Relaxed structures from a DFT study of interstitial Ta in ScAl7N8 (Cm)

They can include metastable forms and reference structures, such as a clean host or a free molecule. Learned potentials proposed many of the starting structures, and made any amorphous part.

A periodic cell (Al28N32Sc4Ta, charge +4, net moment 1 μB), relaxed in DD-RSH-CAM:
65
Lattice="-5.0116 6.3218 5.4805 5.0116 6.3218 -5.4805 -5.0257 6.3218 -5.484" pbc="T T T"
Al 0.222 11.107 -8.192
N -0.693 9.466 -7.535
Al -2.428 12.626 -7.363
N -0.529 12.602 -7.374
Al -2.719 9.466 -7.144
Al -4.564 15.787 -5.627
N 1.853 6.417 -5.535
Al -0.122 6.474 -5.548
Sc 0 9.466 -5.524
N 2.065 9.466 -5.493
Al -0.121 12.458 -5.548
N -2.862 12.606 -5.498
Sc -4.966 12.666 -5.468
N -2.655 15.787 -5.513
Al -5.043 9.466 -5.385
N -3.103 9.466 -5.374
Al 2.552 7.9 -4.566
N -5.603 7.923 -4.52
Al -2.477 7.899 -4.487
N -0.618 7.875 -4.488
N -5.603 11.008 -4.52
Al -2.477 11.032 -4.487
N -0.618 11.056 -4.488
Al -2.37 14.12 -4.525
N -5.265 14.423 -4.513
N -5.263 17.152 -4.512
N 1.929 4.69 -2.75
Al -4.95 7.89 -2.778
N 1.949 7.858 -2.756
Al -4.95 11.041 -2.778
N -2.928 4.719 -2.724
N -3.054 7.904 -2.677
Al 0.045 7.879 -2.749
N -3.054 11.028 -2.677
Al 0.045 11.053 -2.749
Al -4.79 14.147 -2.712
N -2.929 14.213 -2.725
Al -0.043 4.752 -2.614
N -5.591 9.466 -2.054
Al -7.446 9.466 -2.015
N -0.592 6.338 -1.893
Al -7.44 12.628 -1.882
N -0.592 12.593 -1.893
N -5.541 12.652 -1.894
Al -2.379 3.144 -1.791
N -0.487 3.144 -1.78
Al -2.465 6.334 -1.813
Al -2.4 9.466 -1.795
N -0.458 9.466 -1.791
Al -2.465 12.598 -1.813
N -3.158 6.193 -0.054
Sc -5.357 9.466 -0.109
Sc -9.978 12.587 0.012
N -7.873 12.647 -0.018
N -3.079 9.466 0.118
Al -2.46 4.71 0.915
Al -3.423 7.694 0.896
Al -3.424 11.237 0.897
N -5.374 7.719 0.982
Al -7.383 11.133 0.955
N -5.374 11.212 0.981
Ta -1.559 9.467 1.528
N -3.063 4.751 2.725
N -3.082 7.919 2.73
Al -5.054 7.857 2.866

A periodic cell (Al28N32Sc4Ta, charge +3, net moment 2 μB), relaxed in DD-RSH-CAM:
65
Lattice="-5.0116 6.3218 5.4805 5.0116 6.3218 -5.4805 -5.0257 6.3218 -5.484" pbc="T T T"
Al -0.184 11.214 -8.08
N -0.556 9.467 -7.479
Al -2.508 9.467 -7.3
Al -2.485 12.695 -7.263
N -0.573 12.734 -7.224
N -2.949 6.3 -5.462
N 2.001 6.35 -5.472
N -3.01 9.467 -5.465
Sc 0.01 9.467 -5.471
N 2.066 9.467 -5.459
N -2.949 12.634 -5.462
Sc -5.02 12.668 -5.46
Sc -5.02 18.91 -5.46
Al 0.088 6.341 -5.421
Al -4.97 9.467 -5.428
N -2.571 15.789 -5.358
Al -2.461 7.873 -4.56
Al -2.461 11.061 -4.56
N -0.583 7.804 -4.507
Al 2.567 7.924 -4.511
N -5.596 7.954 -4.509
N -5.596 10.98 -4.509
N -0.583 11.13 -4.507
Al -2.221 14.046 -4.549
N -5.692 14.335 -4.441
N -5.692 17.243 -4.442
Ta -4.109 15.789 -3.963
N -3.115 4.686 -2.774
N -3.117 7.85 -2.771
Al -5.001 7.918 -2.759
Al -5.001 11.016 -2.759
N -3.117 11.084 -2.771
N -3.115 14.248 -2.774
Al 0.077 4.759 -2.654
N 1.982 4.763 -2.652
Al 0.003 7.874 -2.74
N 1.918 7.905 -2.696
Al 0.003 11.06 -2.74
Al -5.195 14.041 -2.599
N -5.583 9.467 -1.955
Al -2.604 9.467 -2.021
N -0.631 6.315 -1.904
N -0.682 9.467 -1.926
N -0.631 12.619 -1.904
N -0.491 3.145 -1.801
Al -2.505 6.314 -1.842
Al -7.472 9.467 -1.827
Al -7.497 12.561 -1.783
Al -2.505 12.62 -1.842
Al -2.366 3.145 -1.733
N -5.585 12.521 -1.743
Al -0.977 9.467 -0.138
N -3.011 6.262 0.008
Sc -5.074 9.467 0.001
N -2.868 9.467 -0.032
Al -4.923 6.271 0.059
Al -7.233 11.21 0.932
Al -2.445 4.688 0.97
N -5.4 7.754 1.042
Al -2.611 7.808 1.008
Al -2.612 11.126 1.008
N -5.4 11.179 1.042
N -3.094 4.707 2.785
N -3.03 7.849 2.829
Al -4.934 7.853 2.827

A periodic cell (Al28N32Sc4Ta, charge +2, net moment 3 μB), relaxed in DD-RSH-CAM:
65
Lattice="-5.0116 6.3218 5.4805 5.0116 6.3218 -5.4805 -5.0257 6.3218 -5.484" pbc="T T T"
Al -0.141 11.221 -8.076
N -0.557 9.482 -7.467
Al -2.501 9.482 -7.292
Al -2.473 12.706 -7.257
N -0.563 12.744 -7.222
N -2.918 6.312 -5.453
N 1.992 6.371 -5.468
N -3.009 9.482 -5.454
Sc 0.023 9.482 -5.469
N 2.079 9.482 -5.461
N -2.918 12.653 -5.453
Al 0.088 6.36 -5.416
Al -4.971 9.482 -5.427
Sc -4.996 12.726 -5.44
Sc -4.996 18.883 -5.44
Al -2.451 7.887 -4.553
Al -2.451 11.078 -4.553
N -0.574 7.826 -4.501
Al 2.578 7.935 -4.515
N -5.584 7.956 -4.518
N -5.584 11.009 -4.517
N -0.574 11.138 -4.501
Al -2.21 14.087 -4.536
N -5.752 14.325 -4.409
N -5.752 17.284 -4.409
Ta -4.144 15.804 -4.016
N -3.095 4.715 -2.76
Al -4.99 7.925 -2.764
N -3.111 7.859 -2.769
Al -4.99 11.04 -2.764
N -3.111 11.105 -2.769
N -3.095 14.25 -2.76
Al 0.009 7.897 -2.732
N 1.93 7.923 -2.693
Al 0.009 11.067 -2.732
Al 0.077 4.781 -2.632
N 1.969 4.778 -2.628
Al -5.152 14.065 -2.595
N -5.553 9.482 -1.979
Al -2.624 9.482 -2.006
N -0.62 6.344 -1.883
N -0.71 9.482 -1.946
N -0.62 12.621 -1.883
Al -2.379 3.16 -1.759
N -0.497 3.16 -1.796
Al -2.496 6.327 -1.832
Al -7.449 9.482 -1.812
Al -7.484 12.581 -1.776
Al -2.496 12.638 -1.832
N -5.575 12.542 -1.742
Al -0.973 9.482 -0.139
N -3.019 6.272 0.012
Sc -5.125 9.482 0.009
N -2.884 9.482 -0.031
Al -4.923 6.283 0.065
N -7.436 9.482 0.106
Al -7.222 11.2 0.944
Al -2.434 4.708 0.966
Al -2.634 7.828 1.02
Al -2.634 11.137 1.02
N -5.377 7.754 1.064
N -5.377 11.211 1.064
N -3.082 4.72 2.787
Al -4.935 7.862 2.848
N -3.043 7.865 2.852

A periodic cell (Al28N32Sc4Ta, charge +1, net moment 2 μB), relaxed in DD-RSH-CAM:
65
Lattice="-5.0116 6.3218 5.4805 5.0116 6.3218 -5.4805 -5.0257 6.3218 -5.484" pbc="T T T"
Al -0.136 11.221 -8.1
N -0.562 9.482 -7.473
Al -2.508 9.482 -7.312
Al -2.484 12.696 -7.277
N -0.578 12.744 -7.233
N -2.92 6.321 -5.473
N 1.972 6.366 -5.484
Al -4.996 9.482 -5.452
N -3.027 9.482 -5.472
Sc 0.007 9.482 -5.482
N 2.062 9.482 -5.486
N -2.92 12.643 -5.473
Al 0.073 6.353 -5.434
Sc -5 12.757 -5.447
Sc -5 18.85 -5.447
Al -2.468 7.891 -4.567
Al -2.468 11.073 -4.567
N -0.589 7.819 -4.527
Al 2.564 7.93 -4.538
N -5.599 7.952 -4.544
N -5.599 11.011 -4.543
N -0.589 11.145 -4.527
Al -2.224 14.075 -4.542
N -5.791 14.286 -4.376
N -5.791 17.322 -4.376
Ta -4.163 15.804 -4.097
N -3.113 4.737 -2.777
Al -5.021 7.922 -2.784
N -3.146 7.856 -2.79
Al -0.012 7.9 -2.758
Al -5.02 11.042 -2.784
N -3.146 11.108 -2.79
Al -0.012 11.064 -2.758
N -3.113 14.227 -2.777
N 1.914 7.923 -2.708
Al 0.052 4.784 -2.639
N 1.937 4.772 -2.639
Al -5.147 14.064 -2.619
N -0.787 9.482 -2.066
N -5.577 9.482 -1.994
Al -2.66 9.482 -2.024
N -0.641 6.354 -1.894
N -0.641 12.61 -1.894
Al -2.428 3.16 -1.807
N -0.535 3.16 -1.817
Al -2.517 6.332 -1.848
Al -7.483 9.482 -1.794
N -5.589 12.541 -1.752
Al -7.496 12.59 -1.796
Al -2.517 12.631 -1.848
Al -0.879 9.482 -0.227
N -2.87 9.482 -0.059
Al -4.939 6.289 0.046
N -3.04 6.276 -0.004
Sc -5.146 9.482 0.002
N -7.396 9.482 0.127
Al -2.448 4.712 0.943
Al -7.236 11.211 0.939
Al -2.63 7.841 1.003
Al -2.63 11.123 1.004
N -5.388 7.749 1.056
N -5.388 11.215 1.056
N -3.097 4.719 2.773
Al -4.959 7.858 2.841
N -3.074 7.87 2.841

A periodic cell (Al28N32Sc4Ta, net moment 1 μB), relaxed in DD-RSH-CAM:
65
Lattice="-5.0116 6.3218 5.4805 5.0116 6.3218 -5.4805 -5.0257 6.3218 -5.484" pbc="T T T"
Al -0.157 11.245 -8.068
N -0.573 9.5 -7.463
Al -2.522 9.505 -7.315
Al -2.504 12.713 -7.273
N -0.595 12.776 -7.214
N -2.856 6.396 -5.522
Al 0.025 6.362 -5.453
N 1.927 6.372 -5.487
Al -4.999 9.472 -5.454
N -3.031 9.508 -5.473
Sc 0.016 9.496 -5.486
N 2.069 9.484 -5.472
N -2.932 12.659 -5.468
Sc -5.013 12.774 -5.461
Sc -4.923 18.743 -5.43
N -5.589 7.923 -4.563
Al -2.459 7.921 -4.573
N -5.6 11.017 -4.561
Al -2.469 11.093 -4.566
N -0.584 7.845 -4.534
Al 2.572 7.914 -4.548
N -0.587 11.156 -4.527
Al -2.231 14.101 -4.544
N -5.804 14.308 -4.418
N -5.874 17.363 -4.296
Ta -4.18 15.878 -4.086
Al -5.027 7.933 -2.802
N -3.154 7.868 -2.797
Al -0.016 7.913 -2.77
Al -5.015 11.062 -2.802
N -3.142 11.128 -2.792
N -3.085 14.247 -2.77
N -3.118 4.758 -2.725
Al 0.006 4.796 -2.66
N 1.911 7.933 -2.719
Al -0.009 11.069 -2.748
Al -5.119 14.108 -2.671
N 1.886 4.791 -2.629
N -0.809 9.483 -2.101
N -5.572 9.502 -2.023
Al -2.673 9.494 -2.021
Al -2.523 6.345 -1.856
N -0.651 6.375 -1.906
N -0.635 12.605 -1.872
Al -2.429 3.18 -1.797
N -0.541 3.168 -1.814
Al -7.487 9.493 -1.801
Al -7.479 12.632 -1.833
N -5.578 12.58 -1.802
Al -2.513 12.651 -1.837
Al -0.848 9.544 -0.251
N -2.881 9.512 -0.073
N -3.04 6.297 -0.004
Sc -5.18 9.489 -0.007
Al -4.938 6.307 0.057
N -7.352 9.434 0.083
Al -2.447 4.726 0.937
Al -7.342 11.197 0.862
Al -2.631 7.882 0.977
Al -2.668 11.139 1.011
N -5.456 11.227 1.04
N -5.388 7.75 1.075
N -3.09 4.741 2.761
N -3.079 7.905 2.816
Al -4.965 7.857 2.854

A periodic cell (Al28N32Sc4Ta, charge -1, net moment 2 μB), relaxed in DD-RSH-CAM:
65
Lattice="-5.0116 6.3218 5.4805 5.0116 6.3218 -5.4805 -5.0257 6.3218 -5.484" pbc="T T T"
Al 0.005 10.995 -8.236
N -0.653 9.432 -7.466
Al -2.499 9.456 -7.394
Al -2.536 12.616 -7.396
N -0.618 12.586 -7.353
N -2.979 9.48 -5.554
N 2.027 6.352 -5.459
Al -4.885 9.421 -5.455
Sc -0.003 9.583 -5.544
N 2.138 9.561 -5.467
N -2.903 12.659 -5.504
N -3.15 15.816 -5.475
Al -0.735 12.832 -5.337
Al -2.383 7.935 -4.674
N -0.507 7.839 -4.578
Al 2.627 7.939 -4.576
N -5.535 7.959 -4.502
Al -2.585 11.045 -4.512
N -5.549 14.253 -4.528
Al -2.756 14.292 -4.455
N -5.546 17.307 -4.516
N -5.306 10.851 -4.384
N -0.705 11.17 -4.45
N -2.983 7.994 -2.907
Al 0.207 7.971 -2.855
N -2.999 4.745 -2.785
Al 0.137 4.689 -2.845
N 1.997 4.697 -2.805
N 2.059 7.938 -2.778
Al 0.069 11.09 -2.759
Al -4.923 7.862 -2.706
N -3.017 11.063 -2.665
Al -5.034 14.189 -2.72
Al -4.873 10.984 -2.61
N -3.171 14.247 -2.605
Al -2.055 6.471 -2.341
N -0.248 6.349 -2.155
N -5.571 9.414 -1.855
Al -2.349 9.483 -1.862
N -0.46 9.465 -1.892
N -0.577 12.635 -1.908
Al -2.353 3.154 -1.837
N -0.453 3.177 -1.795
Al -7.423 12.621 -1.846
N -5.527 12.593 -1.825
Al -2.468 12.658 -1.822
Al -7.462 9.434 -1.75
Ta -3.408 5.582 -0.634
Sc -0.245 6.215 -0.086
N -3.981 7.253 0.023
Sc -4.836 9.246 0.042
Al -0.041 9.472 -0.013
N -2.747 9.554 -0.043
Sc -9.944 12.627 0
N -7.884 12.637 -0.015
Al -4.939 12.614 0.013
Al -2.471 7.875 0.889
Al -7.411 11.011 0.862
N -5.527 11.068 0.9
Al -2.384 11.077 0.896
Al -2.134 4.571 1.229
N -5.99 8.008 1.213
Al -4.995 7.873 2.747
N -3.071 7.866 2.741
N -3.014 4.679 2.879

A periodic cell (Al28N32Sc4Ta, charge -2, net moment 1 μB), relaxed in DD-RSH-CAM:
65
Lattice="-5.0116 6.3218 5.4805 5.0116 6.3218 -5.4805 -5.0257 6.3218 -5.484" pbc="T T T"
Al -0.011 11.056 -8.287
N -0.503 12.653 -7.367
N -0.69 9.631 -7.345
Al -2.47 12.669 -7.323
Al -2.564 15.803 -7.341
Al -2.518 9.636 -7.22
N -3.305 12.354 -5.767
N -3.262 16.026 -5.612
N 1.948 6.322 -5.482
Sc -0.04 9.543 -5.463
N 2.026 9.513 -5.454
N -3.052 6.345 -5.433
Al 0.003 6.29 -5.445
Al -4.985 9.53 -5.395
N -3.059 9.5 -5.386
Al 2.504 7.921 -4.576
N -0.612 7.837 -4.546
Al -2.501 7.906 -4.543
N -5.644 7.999 -4.527
Al -2.69 11.186 -4.516
N -0.613 11.329 -4.531
Ta -3.179 14.205 -4.515
N -5.721 14.421 -4.45
N -5.705 17.351 -4.535
N -5.621 10.939 -4.406
Al -1.152 13.126 -3.957
N -3.12 4.721 -2.767
Al 0.038 4.808 -2.763
N 1.917 4.769 -2.794
Al -5.031 7.946 -2.761
Al 0.008 7.907 -2.774
N 1.904 7.917 -2.775
N -3.129 7.908 -2.749
Al -5.042 11.025 -2.66
N -3.165 10.997 -2.668
Al 0.027 11.084 -2.739
Al -5.254 14.285 -2.631
N -3.422 14.354 -2.377
N -0.643 6.365 -2.06
N -0.649 12.752 -2.053
Al -2.463 6.306 -1.986
N -5.704 9.454 -1.902
N -0.623 9.516 -1.907
Al -2.703 12.702 -1.931
Al -2.459 3.173 -1.832
N -0.495 3.232 -1.764
Al -2.553 9.469 -1.806
N -5.624 12.594 -1.762
Al -7.479 12.624 -1.738
Al -4.637 6.251 -0.206
N -2.769 6.188 -0.132
Sc -0.268 6.337 -0.015
N -3.047 9.498 -0.031
Al -0.152 9.542 -0.034
Sc -0.097 12.658 -0.042
Sc -5.406 9.23 0.136
Al -2.564 11.026 0.889
Al -7.53 11.081 0.924
Al -2.423 4.681 0.964
Al -2.676 7.948 0.974
N -5.644 11.12 0.968
N -4.56 7.591 1.106
N -3.113 4.793 2.734
Al -4.701 8.046 2.928
N -2.87 7.965 3.002

A periodic cell (Al28N32Sc4Ta, charge -3, net moment 2 μB), relaxed in DD-RSH-CAM:
65
Lattice="-5.0116 6.3218 5.4805 5.0116 6.3218 -5.4805 -5.0257 6.3218 -5.484" pbc="T T T"
Al -0.012 11.042 -8.295
N -0.493 12.641 -7.385
N -0.693 9.624 -7.341
Al -2.466 12.709 -7.271
Al -2.568 15.782 -7.321
Al -2.522 9.641 -7.212
N -3.344 12.282 -5.76
N -3.239 16.123 -5.627
Sc -0.017 9.537 -5.47
N 2.043 9.514 -5.474
Al 0.006 6.29 -5.441
N -3.04 6.373 -5.425
Al -4.979 9.541 -5.387
N -3.052 9.498 -5.374
Al 2.513 7.922 -4.592
Ta -3.191 14.151 -4.588
N -0.602 7.844 -4.537
Al -2.49 7.917 -4.533
N -5.635 7.993 -4.536
Al -2.677 11.177 -4.501
N -0.595 11.315 -4.528
N -5.701 17.337 -4.541
N -5.629 10.943 -4.401
N -5.745 14.403 -4.43
Al -1.149 13.123 -3.951
N -3.126 4.731 -2.765
Al 0.048 4.814 -2.763
N 1.927 4.782 -2.787
Al -5.035 7.947 -2.761
Al 0.021 7.909 -2.75
N 1.909 7.916 -2.805
N -3.131 7.916 -2.743
Al -5.051 11.024 -2.656
N -3.173 10.996 -2.659
Al 0.036 11.079 -2.736
Al -5.236 14.286 -2.635
N -3.421 14.339 -2.368
N -0.662 6.362 -2.079
N -0.652 12.749 -2.052
Al -2.477 6.307 -1.989
Al -2.448 3.159 -1.885
N -5.707 9.453 -1.912
N -0.627 9.522 -1.908
Al -2.704 12.699 -1.931
Al -2.556 9.476 -1.791
N -5.627 12.599 -1.758
N -0.482 3.254 -1.747
Al -7.482 12.632 -1.735
Al -4.649 6.262 -0.212
N -2.774 6.185 -0.14
Sc -0.296 6.346 -0.041
N -3.048 9.5 -0.024
Al -0.105 9.513 -0.033
N -3.059 12.64 -0.004
Sc -0.078 12.643 -0.042
Sc -5.488 9.2 0.151
Al -2.558 11.021 0.893
Al -7.523 11.099 0.934
Al -2.426 4.679 0.959
Al -2.686 7.957 0.984
N -5.64 11.13 0.972
N -4.558 7.587 1.1
N -3.11 4.798 2.728
Al -4.726 8.068 2.915
N -2.896 7.973 3.014

A periodic cell (Al28N32Sc4Ta, charge +3), relaxed in DD-RSH-CAM:
65
Lattice="-5.0116 6.3218 5.4805 5.0116 6.3218 -5.4805 -5.0257 6.3218 -5.484" pbc="T T T"
Sc -0.016 12.619 -10.931
Al -0.139 11.224 -8.073
N -0.549 9.482 -7.46
Al -2.49 9.482 -7.295
Al -2.472 12.701 -7.257
N -0.563 12.744 -7.209
N -2.953 6.324 -5.455
N 2.012 6.36 -5.46
N -3.016 9.482 -5.464
Sc 0.007 9.483 -5.46
N 2.062 9.482 -5.468
N -2.953 12.641 -5.455
Sc -5.027 12.667 -5.451
Al 0.101 6.355 -5.416
Al -4.982 9.483 -5.43
N -2.582 15.804 -5.34
Al -2.464 7.901 -4.552
Al -2.463 11.064 -4.552
N -0.584 7.811 -4.502
Al 2.566 7.944 -4.511
N -5.599 7.979 -4.497
N -5.599 10.986 -4.497
N -0.584 11.154 -4.502
Al -2.2 13.993 -4.489
N -5.662 14.33 -4.409
N -5.661 17.278 -4.408
Ta -4.05 15.802 -4.103
N -3.135 4.715 -2.775
N -3.12 7.872 -2.762
N -3.119 11.092 -2.762
N -3.134 14.249 -2.773
Al -5.002 7.932 -2.747
Al 0.002 7.887 -2.736
N 1.921 7.917 -2.687
Al -5.002 11.033 -2.747
Al 0.002 11.078 -2.736
Al 0.086 4.767 -2.645
N 1.985 4.775 -2.647
Al -5.15 14.064 -2.594
Al -2.591 9.482 -2.007
N -0.636 6.324 -1.903
N -5.587 9.483 -1.934
N -0.69 9.482 -1.947
N -0.636 12.641 -1.903
Al -2.403 3.16 -1.77
N -0.51 3.16 -1.804
Al -2.512 6.337 -1.831
Al -7.469 9.482 -1.846
Al -7.483 12.585 -1.776
Al -2.511 12.627 -1.831
N -5.574 12.543 -1.73
Al -0.926 9.482 -0.137
N -3 6.283 0.02
Sc -5.039 9.482 0.01
N -2.841 9.482 -0.019
Al -4.911 6.289 0.065
Al -2.446 4.699 0.97
N -5.397 7.775 1.048
Al -2.574 7.828 1.02
Al -2.573 11.136 1.02
N -5.396 11.19 1.048
Al -7.211 11.294 0.991
N -3.091 4.726 2.793
Al -4.926 7.876 2.836
N -3.026 7.868 2.833

A periodic cell (Al28N32Sc4Ta, charge +1), relaxed in DD-RSH-CAM:
65
Lattice="-5.0116 6.3218 5.4805 5.0116 6.3218 -5.4805 -5.0257 6.3218 -5.484" pbc="T T T"
Al -0.15 11.245 -8.13
N -0.57 9.499 -7.496
Al -2.515 9.498 -7.33
Al -2.494 12.712 -7.287
N -0.586 12.76 -7.246
N -2.922 6.357 -5.5
N 1.947 6.383 -5.488
Al -4.996 9.493 -5.461
N -3.03 9.498 -5.487
Sc 0.006 9.498 -5.508
N 2.059 9.494 -5.479
N -2.943 12.648 -5.487
Sc -5.018 12.725 -5.465
Sc -4.997 18.894 -5.457
Al 0.041 6.371 -5.443
Al -2.467 7.911 -4.575
Al -2.47 11.086 -4.574
Al -2.279 14.103 -4.567
N -0.593 7.851 -4.521
Al 2.553 7.94 -4.543
N -5.605 7.973 -4.541
N -5.607 11.01 -4.539
N -0.594 11.147 -4.521
N -5.772 14.301 -4.444
N -5.799 17.356 -4.423
Ta -4.135 15.83 -3.987
Al -5.01 7.941 -2.787
N -3.129 7.888 -2.789
Al -0.01 7.916 -2.753
Al -5.006 11.054 -2.786
N -3.126 11.105 -2.787
Al -0.008 11.078 -2.752
N -3.091 14.221 -2.755
N -3.107 4.769 -2.743
Al 0.03 4.795 -2.668
N 1.923 4.789 -2.658
N 1.911 7.934 -2.72
Al -5.129 14.08 -2.659
N -5.571 9.498 -2.004
Al -2.624 9.496 -1.999
N -0.715 9.497 -1.958
Al -2.517 6.346 -1.854
N -0.64 6.367 -1.908
N -0.634 12.623 -1.898
Al -2.424 3.174 -1.791
N -0.534 3.173 -1.822
Al -7.464 9.496 -1.836
Al -7.494 12.612 -1.818
N -5.59 12.566 -1.78
Al -2.513 12.645 -1.849
Al -0.929 9.511 -0.128
Al -4.957 6.301 0.043
N -3.05 6.29 -0.005
Sc -5.176 9.494 -0.007
N -2.892 9.499 -0.046
N -7.46 9.479 0.061
Al -2.458 4.724 0.94
Al -7.311 11.207 0.896
N -5.433 7.761 1.043
Al -2.631 7.844 0.987
N -5.448 11.226 1.036
Al -2.645 11.159 0.993
N -3.099 4.738 2.762
Al -4.973 7.873 2.818
N -3.078 7.888 2.814

A periodic cell (Al28N32Sc4Ta, charge -1), relaxed in DD-RSH-CAM:
65
Lattice="-5.0116 6.3218 5.4805 5.0116 6.3218 -5.4805 -5.0257 6.3218 -5.484" pbc="T T T"
Al 0.005 11.03 -8.213
Al -2.493 9.472 -7.395
N -0.633 9.456 -7.441
Al -2.551 12.626 -7.403
N -0.653 12.625 -7.388
N -2.997 9.488 -5.577
N 2.021 6.345 -5.459
Al -4.896 9.422 -5.473
Sc 0.024 9.615 -5.52
N 2.169 9.554 -5.49
N -2.94 12.646 -5.518
N -3.137 15.801 -5.459
Al -0.679 12.763 -5.38
Al -2.381 7.963 -4.701
N -0.502 7.862 -4.592
Al 2.619 7.93 -4.58
N -5.551 7.964 -4.519
Al -2.619 11.042 -4.513
N -5.537 14.271 -4.51
Al -2.731 14.256 -4.472
N -5.541 17.31 -4.503
N -5.296 10.844 -4.383
N -0.746 11.146 -4.43
N -3.003 8.054 -2.955
N -2.988 4.723 -2.76
Al 0.119 4.696 -2.848
N 1.983 4.704 -2.807
N 2.034 7.945 -2.782
Al 0.184 7.971 -2.848
Al 0.06 11.089 -2.754
Al -4.935 7.879 -2.73
N -3.023 11.067 -2.653
Al -5.024 14.204 -2.709
Al -4.872 10.989 -2.605
N -3.159 14.224 -2.625
Al -2.125 6.523 -2.384
N -0.306 6.349 -2.164
Al -2.363 3.111 -1.862
N -5.579 9.417 -1.854
Al -2.355 9.49 -1.856
N -0.466 9.467 -1.875
N -0.575 12.635 -1.902
N -0.466 3.171 -1.818
Al -7.422 12.623 -1.837
N -5.528 12.602 -1.824
Al -2.465 12.649 -1.819
Al -7.47 9.424 -1.733
Ta -3.248 5.591 -0.583
Sc -0.244 6.236 -0.072
N -3.924 7.203 0.006
Sc -4.843 9.236 0.041
N -2.761 9.546 -0.03
Al -0.024 9.477 0.001
Sc -9.943 12.628 0.003
N -7.881 12.64 -0.002
Al -4.946 12.616 0.013
Al -2.44 7.883 0.907
Al -7.414 11.005 0.873
N -5.533 11.059 0.892
Al -2.386 11.076 0.902
N -5.957 7.945 1.175
Al -2.132 4.539 1.29
Al -4.989 7.862 2.737
N -3.061 7.874 2.746
N -3.023 4.673 2.919

A periodic cell (Al28N32Sc4Ta, charge -3), relaxed in DD-RSH-CAM:
65
Lattice="-5.0116 6.3218 5.4805 5.0116 6.3218 -5.4805 -5.0257 6.3218 -5.484" pbc="T T T"
Al -0.01 11.042 -8.294
N -0.693 9.619 -7.35
N -0.497 12.649 -7.389
Al -2.456 12.662 -7.377
Al -2.569 15.805 -7.342
Al -2.52 9.646 -7.213
N -3.278 12.34 -5.851
N -3.258 16.038 -5.614
Sc -0.054 9.545 -5.469
Al 0.008 6.292 -5.44
N -3.056 6.355 -5.427
Al -4.975 9.529 -5.393
N -3.06 9.518 -5.372
N 2.021 9.531 -5.443
Al 2.499 7.927 -4.6
N -0.613 7.836 -4.536
Al -2.504 7.919 -4.537
N -5.646 7.995 -4.533
Al -2.777 11.273 -4.47
N -0.581 11.326 -4.528
Ta -3.181 14.174 -4.498
N -5.702 17.349 -4.545
N -5.62 10.922 -4.399
N -5.767 14.443 -4.449
Al -1.152 13.102 -3.953
N -3.117 4.731 -2.767
Al 0.049 4.816 -2.752
N 1.922 4.76 -2.83
Al 0.015 7.899 -2.763
N 1.911 7.922 -2.797
Al -5.027 7.95 -2.764
N -3.126 7.894 -2.744
Al -5.032 11.032 -2.657
Al 0.03 11.075 -2.737
Al -5.213 14.26 -2.664
N -3.171 10.927 -2.624
N -3.4 14.411 -2.352
N -0.642 12.745 -2.059
Al -2.452 6.305 -1.976
N -0.636 6.365 -2.044
Al -2.758 12.694 -2.016
N -5.714 9.451 -1.903
N -0.615 9.499 -1.898
Al -2.451 3.205 -1.813
N -0.494 3.241 -1.756
Al -2.546 9.438 -1.788
Al -7.479 12.636 -1.729
N -5.626 12.596 -1.747
Al -4.644 6.25 -0.209
N -2.773 6.189 -0.131
Sc -0.104 12.652 -0.054
Sc -0.22 6.342 0.033
N -3.065 9.483 -0.027
Al -0.124 9.523 -0.026
N -3.065 12.644 -0.021
Sc -5.42 9.221 0.143
Al -2.563 11.017 0.861
Al -7.53 11.089 0.924
Al -2.421 4.692 0.968
Al -2.684 7.954 0.99
N -5.646 11.125 0.978
N -4.56 7.587 1.106
N -3.105 4.8 2.741
Al -4.723 8.047 2.923
N -2.895 7.97 3.023

A periodic cell (Al28N32Sc4Ta, charge +2, net moment 1 μB), relaxed in DD-RSH-CAM:
65
Lattice="-5.0116 6.3218 5.4805 5.0116 6.3218 -5.4805 -5.0257 6.3218 -5.484" pbc="T T T"
Al -0.13 11.233 -8.093
N -0.541 9.482 -7.48
Al -2.49 9.482 -7.303
Al -2.472 12.701 -7.259
N -0.564 12.745 -7.217
N -2.931 6.321 -5.457
N 1.995 6.369 -5.465
N -3.007 9.482 -5.464
Sc 0.017 9.482 -5.477
N 2.07 9.482 -5.464
N -2.931 12.644 -5.457
Al 0.089 6.358 -5.416
Al -4.974 9.482 -5.433
Sc -5.007 12.697 -5.443
Sc -5.007 18.912 -5.443
Al -2.454 7.892 -4.551
Al -2.454 11.072 -4.551
N -0.577 7.825 -4.502
Al 2.571 7.939 -4.512
N -5.59 7.971 -4.508
N -5.59 10.994 -4.508
N -0.576 11.139 -4.502
Al -2.22 14.062 -4.528
N -5.728 14.303 -4.411
N -5.728 17.305 -4.411
Ta -4.111 15.804 -4.015
N -3.099 4.734 -2.755
Al -4.996 7.931 -2.755
N -3.114 7.87 -2.765
Al -4.996 11.034 -2.755
N -3.114 11.095 -2.765
N -3.099 14.231 -2.755
Al 0.008 7.896 -2.733
N 1.927 7.921 -2.688
Al 0.008 11.068 -2.733
Al 0.075 4.777 -2.639
N 1.97 4.775 -2.639
Al -5.141 14.053 -2.613
N -5.568 9.482 -1.957
Al -2.606 9.482 -1.994
N -0.623 6.341 -1.89
N -0.7 9.482 -1.948
N -0.623 12.624 -1.89
Al -2.396 3.16 -1.767
N -0.507 3.16 -1.8
Al -2.499 6.333 -1.833
Al -7.46 9.482 -1.806
Al -7.484 12.586 -1.779
Al -2.499 12.632 -1.833
N -5.575 12.541 -1.737
Al -0.928 9.482 -0.129
N -3.017 6.273 0.015
Sc -5.104 9.482 0.017
N -2.863 9.482 -0.023
Al -4.923 6.285 0.065
N -7.491 9.482 0.133
Al -2.44 4.703 0.968
Al -2.605 7.825 1.015
Al -2.605 11.14 1.015
Al -7.232 11.224 0.953
N -5.392 7.757 1.059
N -5.392 11.207 1.059
N -3.084 4.721 2.792
Al -4.937 7.866 2.841
N -3.042 7.867 2.842
